Crystal record: Mn2Ga2Sn (P-3m1)

The starting structure is a guess, made by putting other elements into a known structure and scaling its cell.

r2SCAN: meta-GGA DFT (VASP), gave the structure
PBEsol: plane-wave DFT (VASP), relaxed for itself
PET-OMat-S: machine-learned potential, relaxed for itself

Computing times, on virtual CPUs of a shared Intel Xeon server
Method | k-points | One run
r2SCAN (VASP) | 10×10×7 | not given
r2SCAN (GPAW) | 10×10×7 | 2.5 min on 8 CPUs
PBEsol (VASP) | 10×10×7 | not given
PET-OMat-S | n/a | under 1 s on 1 CPU
PBEsol+DMFT (w2dynamics) | 8×8×6 | not given
One run is the wall time to compute the 5-atom cell from scratch, at fixed geometry with those k-points, plus any analysis of its bands, orbitals and charges, which differs between methods. DMFT's k-points and times are for primitive cells, which can have fewer atoms, and one run covers its bands and all the iterations of its loop.

r2SCAN tends to overstate a metal's moments. The formation energy's elemental references include antiferromagnetic fcc Mn. Bulk Mn2Ga2Sn was computed with parallel spins. At its relaxed geometry under PBEsol, the lower of two antiparallel starts ends about 35 meV per magnetic atom higher, and no other order was tried. That test may not hold for r2SCAN, which finds much larger moments.

The crystal is trigonal (P-3m1). Its primitive cell in JSON:
{"lattice_angstrom": [[4.4625, 0.0, 0.0], [-2.2313, 3.8646, 0.0], [0.0, 0.0, 5.1011]], "species": ["Mn", "Mn", "Ga", "Ga", "Sn"], "fractional": [[0.3333, 0.6667, 0.1319], [0.6667, 0.3333, 0.8681], [0.3333, 0.6667, 0.6252], [0.6667, 0.3333, 0.3748], [0.0, 0.0, 0.0]]}

Property | Method and value
Formation energy (eV/atom) | r2SCAN gives 0.005, PBEsol gives 0.003, PET-OMat-S gives 0.012
Spin moment per atom (μB) | r2SCAN gives 1.22, PBEsol gives 0.86
Volume per atom (Å³) | r2SCAN gives 17.59, PBEsol gives 16.15, PET-OMat-S gives 16.96
Bulk modulus (GPa) | PET-OMat-S gives 86

It has no band gap in r2SCAN, and the states at the Fermi level are mainly Mn d. Dynamical mean-field theory (PBEsol+DMFT in w2dynamics; U = 6 eV and J = 0.76 eV on Mn d) describes the paramagnet at 600 K. Such results depend on U and J. The paramagnet is a bad metal, in which d electrons of Mn scatter too strongly to form quasiparticles, so it has no mass enhancement. It has unscreened d moments of up to 2.8 μB.

At 0 K, PET-OMat-S finds no imaginary vibration in a supercell of 40 atoms.